Relaxed structures: Cu on AlGaSb2(001)

The contact is strained to fit the semiconductor's face, in one or more orientations, and the learned potential PET-MAD chose the terminations. DFT then relaxed each cell, with the semiconductor's middle held.

A periodic cell with two interfaces (Al20Cu85Ga16Sb32), relaxed in r2SCAN:
153
Lattice="-8.7165 0 0 -4.3582 -8.7165 0 1.3528 -2.416 38.3871" pbc="T T T"
Sb -6.537 -4.358 0
Sb -2.179 -4.358 0
Sb -6.537 0 0
Sb -2.179 0 0
Al -10.896 -6.537 1.544
Al -6.537 -6.537 1.544
Al -6.537 -2.179 1.544
Al -2.179 -2.179 1.544
Sb -8.716 -6.537 3.088
Sb -4.358 -6.537 3.088
Sb -8.716 -2.179 3.088
Sb -4.358 -2.179 3.088
Ga -8.716 -8.716 4.62
Ga -4.358 -8.716 4.62
Ga -8.716 -4.358 4.62
Ga -4.358 -4.358 4.62
Sb -10.896 -8.716 6.152
Sb -6.537 -8.716 6.152
Sb -6.537 -4.358 6.152
Sb -2.179 -4.358 6.152
Al -10.897 -6.537 7.673
Al -6.535 -6.534 7.712
Al -6.55 -2.183 7.702
Al -2.191 -2.177 7.695
Sb -8.745 -6.517 9.233
Sb -4.327 -6.533 9.231
Sb -8.737 -2.191 9.246
Sb -4.368 -2.179 9.243
Ga -8.685 -8.695 10.751
Ga -4.246 -8.719 10.759
Ga -8.755 -4.359 10.811
Ga -4.252 -4.359 10.782
Sb -6.503 -8.517 12.276
Sb -6.523 -4.514 12.262
Sb -10.848 -8.792 12.409
Sb -2.201 -4.299 12.507
Cu -5.439 -6.499 13.515
Cu -10.197 -6.544 13.686
Al -5.684 -2.42 13.68
Al -1.318 -1.915 13.675
Cu -7.684 -9.067 14.68
Al -3.441 -7.739 14.729
Al -7.719 -6.529 14.682
Cu -3.439 -5.302 14.701
Cu -7.654 -3.973 14.689
Cu -3.396 -2.828 14.722
Cu -7.768 -1.505 14.739
Cu -9.657 -5.25 15.728
Cu -5.329 -9.025 15.784
Cu -9.646 -7.785 15.757
Cu -5.315 -4.024 15.789
Cu -5.327 -6.501 15.899
Cu -0.925 -2.803 15.867
Cu -5.282 -1.53 15.864
Cu -7.275 -7.784 16.847
Cu -7.301 -5.264 16.844
Cu -11.629 -8.995 16.863
Cu -2.861 -6.506 16.863
Cu -2.918 -4.042 16.863
Cu -7.253 -2.781 16.863
Cu -2.903 -1.554 16.851
Cu -9.234 -9 17.944
Cu -9.236 -6.519 17.948
Cu -9.248 -4.041 17.937
Cu -4.87 -7.774 17.961
Cu -4.874 -5.258 17.964
Cu -4.871 -2.789 17.981
Cu -0.513 -1.531 17.974
Cu -6.842 -9.015 18.997
Cu -11.201 -7.764 19.013
Cu -6.851 -6.52 18.981
Cu -2.482 -5.271 19.013
Cu -6.842 -4.032 18.999
Cu -2.491 -2.787 19.006
Cu -6.846 -1.529 18.996
Cu -4.439 -9.007 20.096
Cu -8.795 -7.763 20.079
Cu -4.444 -6.513 20.075
Cu -8.8 -5.267 20.08
Cu -4.432 -4.028 20.106
Cu -0.082 -2.785 20.074
Cu -4.44 -1.532 20.084
Cu -10.748 -9.005 21.143
Cu -6.398 -7.76 21.123
Cu -2.034 -6.512 21.135
Cu -6.399 -5.274 21.122
Cu -2.031 -4.023 21.143
Cu -6.4 -2.776 21.126
Cu -2.037 -1.534 21.131
Cu -8.343 -9.006 22.215
Cu -3.988 -7.749 22.209
Cu -8.343 -6.511 22.21
Cu -3.981 -5.274 22.218
Cu -8.341 -4.02 22.209
Cu -3.98 -2.773 22.224
Cu 0.367 -1.534 22.206
Cu -5.964 -9.002 23.259
Cu -10.304 -7.746 23.266
Cu -5.94 -6.514 23.254
Cu -1.59 -5.264 23.274
Cu -5.955 -4.026 23.254
Cu -1.586 -2.768 23.266
Cu -5.947 -1.547 23.261
Cu -3.578 -9 24.317
Cu -7.91 -7.749 24.335
Cu -7.922 -5.259 24.332
Cu -3.57 -4.031 24.339
Cu -7.934 -2.773 24.342
Cu -3.553 -6.521 24.358
Cu -3.568 -1.538 24.355
Cu -5.554 -10.261 25.441
Cu -9.904 -9.006 25.36
Cu -5.524 -7.74 25.425
Cu -5.541 -5.306 25.409
Cu -1.185 -3.989 25.416
Cu -5.579 -2.818 25.441
Cu -9.902 -6.501 25.451
Cu -11.91 -10.25 26.452
Cu -7.51 -8.999 26.477
Cu -3.146 -7.757 26.492
Cu -7.531 -6.52 26.473
Cu -3.182 -5.274 26.484
Cu -7.558 -4.03 26.483
Cu -3.183 -2.799 26.486
Al -9.507 -10.226 27.511
Al -5.189 -8.966 27.503
Cu -9.473 -7.757 27.562
Al -0.827 -5.196 27.557
Al -5.19 -4.207 27.576
Sb -2.873 -8.934 29.034
Sb -7.378 -8.896 29.152
Sb -2.965 -4.621 29.152
Sb -7.368 -4.545 29.162
Ga -3.006 -6.786 30.708
Ga -7.361 -6.723 30.711
Ga -7.374 -2.373 30.702
Ga -3.004 -2.407 30.685
Sb -9.543 -6.774 32.235
Sb -5.184 -6.774 32.235
Sb -5.184 -2.416 32.235
Sb -0.826 -2.416 32.235
Al -9.543 -8.953 33.779
Al -5.184 -8.953 33.779
Al -5.184 -4.595 33.779
Al -0.826 -4.595 33.779
Sb -7.364 -8.953 35.323
Sb -3.005 -8.953 35.323
Sb -7.364 -4.595 35.323
Sb -3.005 -4.595 35.323
Ga -7.364 -6.774 36.855
Ga -3.005 -6.774 36.855
Ga -7.364 -2.416 36.855
Ga -3.005 -2.416 36.855

A periodic cell with two interfaces (Al25Cu136Ga30Sb54), relaxed in r2SCAN:
245
Lattice="8.7165 0 0 0 13.0747 0 -0.8352 -5.0499 41.5991" pbc="T T T"
Sb 2.179 0 0
Sb 6.537 0 0
Sb 2.179 4.358 0
Sb 6.537 4.358 0
Sb 2.179 8.716 0
Sb 6.537 8.716 0
Al 2.179 2.179 1.544
Al 6.537 2.179 1.544
Al 2.179 6.537 1.544
Al 6.537 6.537 1.544
Al 2.179 10.896 1.544
Al 6.537 10.896 1.544
Sb 0 2.179 3.088
Sb 4.358 2.179 3.088
Sb 0 6.537 3.088
Sb 4.358 6.537 3.088
Sb 0 10.896 3.088
Sb 4.358 10.896 3.088
Ga 0 0 4.62
Ga 4.358 0 4.62
Ga 0 4.358 4.62
Ga 4.358 4.358 4.62
Ga 0 8.716 4.62
Ga 4.358 8.716 4.62
Sb 2.179 0 6.152
Sb 6.537 0 6.152
Sb 2.179 4.358 6.152
Sb 6.537 4.358 6.152
Sb 2.179 8.716 6.152
Sb 6.537 8.716 6.152
Al 2.176 2.179 7.613
Al 6.533 2.179 7.614
Al 2.179 6.522 7.736
Al 6.538 6.522 7.737
Al 2.181 10.908 7.739
Al 6.542 10.908 7.739
Sb -0.004 2.173 9.085
Sb 4.352 2.175 9.088
Sb 0.001 6.514 9.323
Sb 4.358 6.511 9.323
Sb 0.003 10.907 9.329
Sb 4.362 10.907 9.323
Ga -0.006 0.116 10.744
Ga 4.351 0.112 10.74
Ga -0.009 4.23 10.744
Ga 4.347 4.23 10.75
Ga 0.008 8.705 10.882
Ga 4.364 8.705 10.875
Sb 2.175 0.632 12.271
Sb 6.527 0.643 12.268
Sb 2.168 3.68 12.269
Sb 6.531 3.68 12.263
Sb 2.19 8.707 12.42
Sb 6.541 8.714 12.42
Cu 0.512 -1.757 14.541
Cu 4.87 -1.758 14.545
Cu 2.696 -0.453 14.544
Cu 7.054 -0.453 14.539
Cu 0.515 0.845 14.53
Cu 4.877 0.84 14.535
Cu 2.708 2.165 14.492
Cu 7.068 2.166 14.493
Cu 0.518 3.494 14.534
Cu 4.878 3.491 14.536
Cu 2.697 4.79 14.541
Cu 7.054 4.791 14.538
Cu 0.514 6.092 14.544
Cu 4.872 6.093 14.544
Cu 2.682 7.325 14.511
Cu 7.043 7.327 14.513
Cu 0.486 8.713 14.517
Cu 4.841 8.712 14.519
Cu 2.681 10.087 14.511
Cu 7.041 10.086 14.507
Cu 3.36 -1.756 16.54
Cu 7.718 -1.756 16.536
Cu 3.359 6.092 16.546
Cu 7.718 6.088 16.544
Cu 3.369 8.708 16.541
Cu 7.73 8.71 16.54
Cu 1.185 -0.452 16.566
Cu 5.544 -0.455 16.57
Cu 3.38 0.879 16.557
Cu 7.738 0.879 16.553
Cu 1.198 2.167 16.556
Cu 5.559 2.168 16.558
Cu 3.377 3.459 16.551
Cu 7.735 3.462 16.553
Cu 1.186 4.79 16.573
Cu 5.543 4.789 16.571
Cu 1.185 7.409 16.56
Cu 5.543 7.409 16.557
Cu 1.186 10.008 16.563
Cu 5.548 10.005 16.565
Cu 1.855 -1.753 18.593
Cu 6.212 -1.755 18.603
Cu -0.332 -0.449 18.581
Cu 4.031 -0.446 18.59
Cu 1.853 0.852 18.589
Cu 6.215 0.853 18.587
Cu -0.317 2.171 18.608
Cu 4.042 2.171 18.609
Cu 1.858 3.48 18.59
Cu 6.216 3.48 18.591
Cu -0.331 4.78 18.598
Cu 4.028 4.777 18.595
Cu 1.849 6.095 18.6
Cu 6.205 6.099 18.594
Cu -0.333 7.391 18.593
Cu 4.026 7.395 18.596
Cu 1.854 8.704 18.591
Cu 6.217 8.699 18.592
Cu -0.327 10.02 18.594
Cu 4.034 10.019 18.593
Cu 4.72 -1.751 20.635
Cu 0.357 -1.745 20.619
Cu 2.538 -0.445 20.649
Cu 6.894 -0.442 20.65
Cu 0.355 0.852 20.631
Cu 4.723 0.855 20.634
Cu 2.538 2.161 20.622
Cu 6.896 2.168 20.628
Cu 0.367 3.48 20.641
Cu 4.723 3.479 20.64
Cu 2.532 4.788 20.641
Cu 6.881 4.793 20.63
Cu 0.348 6.087 20.64
Cu 4.706 6.092 20.634
Cu 2.522 7.397 20.644
Cu 6.885 7.391 20.65
Cu 0.354 8.7 20.627
Cu 4.715 8.703 20.631
Cu 2.537 10.018 20.63
Cu 6.89 10.004 20.634
Cu 7.56 3.503 22.645
Cu 1.02 10.017 22.648
Cu 3.212 -1.756 22.695
Cu 7.556 -1.771 22.664
Cu 1.019 -0.452 22.67
Cu 5.374 -0.448 22.687
Cu 3.21 0.867 22.684
Cu 7.554 0.872 22.688
Cu 1.025 2.158 22.654
Cu 5.384 2.168 22.674
Cu 3.198 3.463 22.654
Cu 1.023 4.793 22.688
Cu 5.372 4.8 22.681
Cu 3.195 6.098 22.694
Cu 7.555 6.085 22.701
Cu 1.009 7.394 22.691
Cu 5.371 7.393 22.688
Cu 3.192 8.709 22.657
Cu 7.557 8.694 22.676
Cu 5.379 10.011 22.676
Cu 1.704 -1.762 24.698
Cu 6.062 -1.743 24.715
Cu 8.214 -0.459 24.697
Cu 1.704 0.845 24.701
Cu 6.041 0.859 24.736
Cu -0.471 2.22 24.677
Cu 3.897 2.187 24.72
Cu 1.704 3.481 24.69
Cu 6.073 3.496 24.681
Cu 3.86 4.767 24.686
Cu 3.868 7.433 24.722
Cu 8.218 7.387 24.743
Cu 1.702 8.702 24.697
Cu 6.072 8.699 24.718
Cu -0.457 10 24.691
Cu 3.884 9.976 24.708
Cu 3.872 -0.421 24.762
Cu -0.47 4.783 24.754
Cu 1.693 6.1 24.753
Cu 6.06 6.108 24.751
Cu 2.368 -3.077 26.741
Cu 6.791 -3.023 26.727
Cu 0.217 -1.734 26.707
Ga 0.219 0.867 26.743
Cu 2.381 2.152 26.696
Cu 4.586 3.557 26.728
Cu 0.235 8.685 26.716
Ga 4.531 -1.791 26.78
Cu 2.361 -0.463 26.828
Al 6.694 2.206 26.755
Cu 0.207 3.469 26.802
Cu 2.361 4.775 26.806
Cu 6.753 4.808 26.799
Cu 0.187 6.093 26.772
Ga 4.515 6.104 26.759
Cu 2.374 7.41 26.798
Cu 4.565 8.744 26.802
Cu 6.698 -0.373 26.87
Cu 4.513 0.91 26.894
Cu 6.71 7.409 26.864
Ga 3.616 2.611 28.725
Ga 7.656 -1.7 28.827
Ga 7.654 8.817 28.798
Sb 1.191 3.672 29.206
Sb 6.022 3.737 29.24
Sb 1.464 8.032 29.202
Sb 1.427 -0.807 29.274
Sb 5.284 -0.521 29.269
Sb 5.184 7.979 29.269
Al 5.84 -2.855 30.71
Al 1.267 1.453 30.768
Al 1.317 5.854 30.791
Al 5.637 5.859 30.845
Al 1.52 -2.931 30.894
Al 5.712 1.585 30.864
Sb 3.692 -2.87 32.404
Sb 7.97 -2.882 32.376
Sb 3.472 1.504 32.351
Sb 7.878 1.463 32.409
Sb 3.471 5.817 32.39
Sb 7.856 5.873 32.354
Ga 3.529 -0.681 33.906
Ga 7.884 -0.721 33.927
Ga 3.509 3.65 33.924
Ga 7.88 3.682 33.901
Ga 3.533 8.021 33.913
Ga 7.88 8.033 33.921
Sb 1.344 -0.692 35.447
Sb 5.702 -0.692 35.447
Sb 1.344 3.667 35.447
Sb 5.702 3.667 35.447
Sb 1.344 8.025 35.447
Sb 5.702 8.025 35.447
Al 1.344 -2.871 36.991
Al 5.702 -2.871 36.991
Al 1.344 1.487 36.991
Al 5.702 1.487 36.991
Al 1.344 5.846 36.991
Al 5.702 5.846 36.991
Sb 3.523 -2.871 38.535
Sb 7.881 -2.871 38.535
Sb 3.523 1.487 38.535
Sb 7.881 1.487 38.535
Sb 3.523 5.846 38.535
Sb 7.881 5.846 38.535
Ga 3.523 -0.692 40.067
Ga 7.881 -0.692 40.067
Ga 3.523 3.667 40.067
Ga 7.881 3.667 40.067
Ga 3.523 8.025 40.067
Ga 7.881 8.025 40.067

A periodic cell with two interfaces (Al17Cu104Ga17Sb32), relaxed in r2SCAN:
170
Lattice="8.7165 0 0 0 8.7165 0 -5.4274 -4.8967 40.3889" pbc="T T T"
Sb 2.179 0 0
Sb 6.537 0 0
Sb 2.179 4.358 0
Sb 6.537 4.358 0
Al 2.179 2.179 1.544
Al 6.537 2.179 1.544
Al 2.179 6.537 1.544
Al 6.537 6.537 1.544
Sb 0 2.179 3.088
Sb 4.358 2.179 3.088
Sb 0 6.537 3.088
Sb 4.358 6.537 3.088
Ga 0 0 4.62
Ga 4.358 0 4.62
Ga 0 4.358 4.62
Ga 4.358 4.358 4.62
Sb 2.179 0 6.152
Sb 6.537 0 6.152
Sb 2.179 4.358 6.152
Sb 6.537 4.358 6.152
Al 2.205 2.175 7.689
Al 6.528 2.169 7.703
Al 2.13 6.547 7.707
Al 6.566 6.547 7.706
Sb 0.019 2.148 9.213
Sb 4.346 6.604 9.178
Sb 4.357 2.145 9.258
Sb -0.012 6.569 9.331
Ga 4.279 4.421 10.641
Ga 4.385 -0.031 10.846
Ga -0.055 4.298 10.75
Ga 0.002 0.067 10.891
Sb 2.165 4.31 12.229
Sb 6.431 4.373 12.233
Sb 6.523 0.075 12.434
Sb 2.199 -0.076 12.487
Cu 2.926 2.178 13.461
Cu -1.75 6.544 13.482
Cu 2.409 6.316 13.787
Al 5.72 2.254 13.913
Cu 4.031 4.291 14.059
Cu 0.347 -0.956 14.217
Cu 6.651 4.603 14.941
Cu 3.195 -0.447 15.05
Ga -0.271 2.919 15.023
Al 4.922 6.473 15.036
Cu 1.416 1.181 15.096
Al 0.408 5.448 15.393
Cu 5.622 0.114 15.559
Cu 3.914 1.891 15.645
Cu 2.08 3.562 15.566
Cu -1.416 -1.717 15.803
Cu 2.854 5.816 16.131
Al -0.646 0.557 16.213
Cu 6.343 2.389 16.274
Cu 4.611 4.144 16.337
Cu 1.221 -1.173 16.503
Cu 4.102 -1.069 17.293
Cu 2.466 0.741 17.321
Cu -1.064 4.217 17.297
Cu 0.697 2.419 17.361
Cu 5.868 5.895 17.412
Cu 1.337 4.854 17.799
Cu -2.173 -0.462 17.89
Cu 4.824 1.286 17.908
Cu 3.077 3.074 17.883
Cu -0.414 6.51 17.978
Cu 3.671 5.442 18.442
Cu 0.348 0.081 18.491
Cu -1.439 1.853 18.456
Cu 5.513 3.602 18.493
Cu 3.424 -0.037 19.515
Cu 0.013 3.545 19.519
Cu 5.21 -1.71 19.553
Cu 1.752 1.767 19.58
Cu -1.745 5.253 19.607
Cu -1.107 -1.102 20.128
Cu 5.862 0.63 20.111
Cu 4.114 2.356 20.113
Cu 2.375 4.132 20.085
Cu 0.682 5.895 20.084
Cu 3.009 -2.239 20.648
Cu 4.746 4.732 20.639
Cu 1.281 -0.505 20.688
Cu -0.454 1.246 20.654
Cu -2.2 2.978 20.659
Cu -2.437 -2.406 21.788
Cu 4.541 -0.671 21.773
Cu 2.804 1.072 21.782
Cu 1.06 2.829 21.778
Cu -0.666 4.567 21.778
Cu -0.052 -1.793 22.324
Cu -1.801 -0.047 22.328
Cu 5.176 1.697 22.321
Cu 3.429 3.435 22.316
Cu 1.694 5.184 22.321
Cu -2.904 4.065 22.84
Cu 2.324 -1.172 22.864
Cu 0.568 0.579 22.871
Cu -1.163 2.323 22.856
Cu 4.061 5.796 22.867
Cu -3.108 -1.351 24.013
Cu 3.863 0.393 23.993
Cu 2.117 2.137 23.991
Cu 0.381 3.886 24.016
Cu -1.365 5.622 23.986
Cu 1.001 -2.464 24.548
Cu -0.733 -0.731 24.55
Cu -2.478 1.019 24.529
Cu 4.498 2.763 24.526
Cu 2.744 4.499 24.549
Cu 3.374 -1.852 25.073
Cu 1.623 -0.109 25.072
Cu -0.116 1.649 25.071
Cu -1.856 3.389 25.079
Cu 5.127 5.115 25.067
Cu -2.026 -2.048 26.208
Cu 4.914 -0.277 26.204
Cu 3.184 1.462 26.195
Cu 1.443 3.189 26.224
Cu -0.307 4.95 26.221
Cu -1.415 0.334 26.736
Cu -3.165 2.078 26.737
Cu 2.058 -3.141 26.764
Cu 0.33 -1.415 26.829
Cu 3.82 3.82 26.757
Cu 4.475 -2.52 27.228
Cu 2.67 -0.787 27.272
Cu 0.947 0.968 27.262
Cu -0.78 2.723 27.286
Cu -2.542 4.432 27.344
Cu -0.985 -2.706 28.448
Cu -2.718 -0.954 28.399
Cu 4.255 0.803 28.415
Cu 2.519 2.538 28.43
Cu 0.762 4.267 28.423
Cu -2.121 1.405 28.882
Cu 3.133 4.888 28.906
Cu -0.384 -0.329 29.003
Cu -3.843 3.146 29.042
Cu 1.318 -2.153 29.236
Cu 3.795 -1.392 29.34
Cu 1.96 0.235 29.425
Cu 0.405 2.048 29.488
Cu -1.463 3.744 29.536
Al -3.236 -3.156 29.616
Sb 3.395 1.744 30.896
Sb -0.781 -2.704 31.044
Sb 3.004 -2.747 31.302
Sb -1.322 1.577 31.257
Ga 3.301 -0.407 32.634
Ga -1.077 -0.612 32.737
Ga 3.279 3.717 32.717
Ga -1.05 3.827 32.677
Sb -3.248 -0.538 34.237
Sb 1.11 -0.538 34.237
Sb -3.248 3.82 34.237
Sb 1.11 3.82 34.237
Al -3.248 -2.718 35.781
Al 1.11 -2.718 35.781
Al -3.248 1.641 35.781
Al 1.11 1.641 35.781
Sb -1.069 -2.718 37.325
Sb 3.289 -2.718 37.325
Sb -1.069 1.641 37.325
Sb 3.289 1.641 37.325
Ga -1.069 -0.539 38.857
Ga 3.289 -0.539 38.857
Ga -1.069 3.82 38.857
Ga 3.289 3.82 38.857

A periodic cell with two interfaces (Al17Cu84Ga16Sb28), relaxed in r2SCAN:
145
Lattice="4.3582 4.3582 0 -8.7165 8.7165 0 -0.0198 -2.2957 34.8831" pbc="T T T"
Sb -2.179 4.358 0
Sb 2.179 4.358 0
Sb -6.537 8.716 0
Sb -2.179 8.716 0
Al -2.179 2.179 1.544
Al 2.179 2.179 1.544
Al -6.537 6.537 1.544
Al -2.179 6.537 1.544
Sb 0 2.179 3.088
Sb -4.358 6.537 3.088
Sb 0 6.537 3.088
Sb -4.358 10.896 3.088
Ga 0 0 4.62
Ga -4.358 4.358 4.62
Ga 0 4.358 4.62
Ga -4.358 8.717 4.62
Sb -2.179 4.358 6.152
Sb 2.179 4.358 6.152
Sb -6.537 8.716 6.152
Sb -2.179 8.717 6.152
Al -2.162 2.216 7.672
Al 2.183 2.167 7.722
Al -6.593 6.511 7.714
Al -2.21 6.532 7.698
Sb -4.391 6.327 9.223
Sb 0 6.799 9.192
Sb -0.044 2.26 9.265
Sb -4.354 10.752 9.337
Cu -5.244 8.478 10.428
Cu -0.139 -0.015 10.472
Al 0.937 4.551 10.459
Ga -4.405 4.331 11.479
Cu -0.595 6.221 11.666
Cu -3.893 6.768 11.697
Cu -7.267 7.258 11.673
Ga -6.898 9.709 11.731
Cu -1.547 1.409 11.8
Ga -1.18 3.815 11.836
Ga -3.347 9.204 11.766
Cu 2.467 3.343 11.919
Cu -3.062 2.863 13.093
Cu 0.869 4.787 13.095
Cu -2.57 5.309 13.096
Cu -5.822 5.795 13.063
Cu -1.936 7.711 13.052
Cu -5.362 8.229 13.064
Cu 0.001 -0.031 13.194
Cu 0.439 2.384 13.201
Cu -4.823 10.636 13.22
Cu -1.549 1.408 14.433
Cu -0.591 6.233 14.413
Cu -3.929 6.786 14.419
Cu 2.376 3.362 14.508
Cu -1.085 3.814 14.482
Cu -4.453 4.333 14.462
Cu -7.229 7.249 14.458
Cu -3.387 9.179 14.48
Cu -6.774 9.666 14.522
Cu 0.861 4.782 15.747
Cu -2.522 5.28 15.745
Cu -0.027 -0.032 15.787
Cu 0.404 2.369 15.795
Cu -3.028 2.851 15.753
Cu -5.826 5.794 15.79
Cu -1.988 7.72 15.764
Cu -5.317 8.229 15.79
Cu -4.83 10.642 15.817
Cu 1.914 0.944 17.13
Cu -1.565 1.397 17.057
Cu 2.356 3.342 17.101
Cu -1.095 3.815 17.084
Cu -4.42 4.322 17.109
Cu -0.59 6.246 17.07
Cu -3.893 6.753 17.096
Cu -7.247 7.251 17.119
Cu -3.379 9.191 17.134
Cu -0.066 -0.042 18.396
Cu 0.367 2.368 18.389
Cu -3.028 2.849 18.404
Cu 0.827 4.783 18.37
Cu -2.495 5.287 18.42
Cu -1.967 7.731 18.434
Cu -5.288 8.203 18.435
Cu -4.848 10.622 18.434
Cu -5.785 5.789 18.459
Cu 1.896 0.917 19.689
Cu -1.603 1.408 19.682
Cu 2.308 3.337 19.678
Cu -1.113 3.822 19.73
Cu -7.258 7.209 19.73
Cu -4.376 4.321 19.79
Cu -0.608 6.279 19.756
Cu -3.814 6.729 19.828
Cu -3.352 9.158 19.802
Cu -0.09 -0.046 20.932
Cu 0.348 2.365 20.97
Cu 0.802 4.827 20.978
Cu -5.32 8.171 21.032
Cu -4.89 10.603 21.013
Cu -3.011 2.884 21.131
Cu -5.77 5.749 21.132
Cu -2.4 5.254 21.224
Cu -1.927 7.717 21.23
Cu 1.861 0.905 22.219
Al 2.243 3.355 22.229
Cu -1.57 1.419 22.294
Cu -7.329 7.204 22.294
Cu -3.509 9.168 22.441
Cu -0.908 3.774 22.506
Cu -3.886 6.738 22.502
Cu -4.359 4.302 22.602
Cu -0.46 6.234 22.553
Cu -0.12 -0.064 23.42
Al -5.938 5.866 23.712
Cu -5.155 10.568 23.713
Cu 0.629 2.3 23.801
Cu -2.804 2.758 23.843
Al -2.366 5.267 23.917
Cu -2.063 7.76 23.925
Cu 2.05 4.527 24.4
Al -6.571 8.457 24.36
Sb -4.125 8.58 25.447
Sb -4.418 4.152 25.544
Sb -0.206 4.267 25.48
Sb -0.127 -0.104 25.931
Ga -4.369 6.402 27.143
Ga -0.039 2.205 27.223
Ga -0.016 6.369 27.197
Ga -4.36 10.647 27.211
Sb -2.199 2.063 28.731
Sb 2.159 2.063 28.731
Sb -6.557 6.421 28.731
Sb -2.199 6.421 28.731
Al -2.199 4.242 30.275
Al 2.159 4.242 30.275
Al -6.557 8.6 30.275
Al -2.199 8.6 30.275
Sb -0.02 -0.117 31.819
Sb -4.378 4.242 31.819
Sb -0.02 4.242 31.819
Sb -4.378 8.6 31.819
Ga -0.02 2.063 33.351
Ga -4.378 6.421 33.351
Ga -0.02 6.421 33.351
Ga -4.378 10.779 33.351
